Relaxed point defects in TaB (Pnma)

Each is one defect in a periodic cell, named by the atoms that it adds and removes. Nearby atoms may have rearranged, and its site needn't be the most stable one. Unless it was free, the lattice is the bulk crystal's, which may come from another functional.

One interstitial H atom (B16HTa16), relaxed in r2SCAN with the lattice free:
33
Lattice="-6.1156 0 -4.6627 6.1201 0 -4.6687 -0.0023 -6.3374 4.6657" pbc="T T T"
B -0.191 -0.79 -7.487
B 0.21 -2.382 -6.517
Ta 1.995 -0.795 -6.43
Ta -1.046 -3.964 -5.219
Ta -1.064 -0.799 -5.242
B -2.864 -2.361 -5.12
B 2.858 -3.964 -4.227
B -3.257 -0.796 -4.181
B 2.861 -0.794 -4.184
Ta 1.081 -5.546 -4.095
Ta 1.081 -2.382 -4.095
Ta -1.983 -5.55 -2.905
Ta -1.983 -2.378 -2.905
Ta 4.143 -2.356 -2.93
B -0.2 -3.964 -2.819
B -0.193 -0.801 -2.822
H 3.821 -3.964 -2.018
B 0.201 -5.552 -1.849
Ta -4.121 -3.964 -1.766
B 0.201 -2.376 -1.849
Ta 1.993 -0.795 -1.764
Ta 1.96 -3.964 -1.748
Ta -1.069 -3.964 -0.573
Ta -1.066 -0.792 -0.577
B 3.252 -5.567 -0.457
B -2.855 -5.55 -0.495
B -2.855 -2.378 -0.495
B 2.862 -3.964 0.484
Ta 1.071 -5.553 0.567
Ta 1.071 -2.375 0.567
Ta -1.977 -5.572 1.738
B -0.16 -3.964 1.83
B 0.205 -5.546 2.814
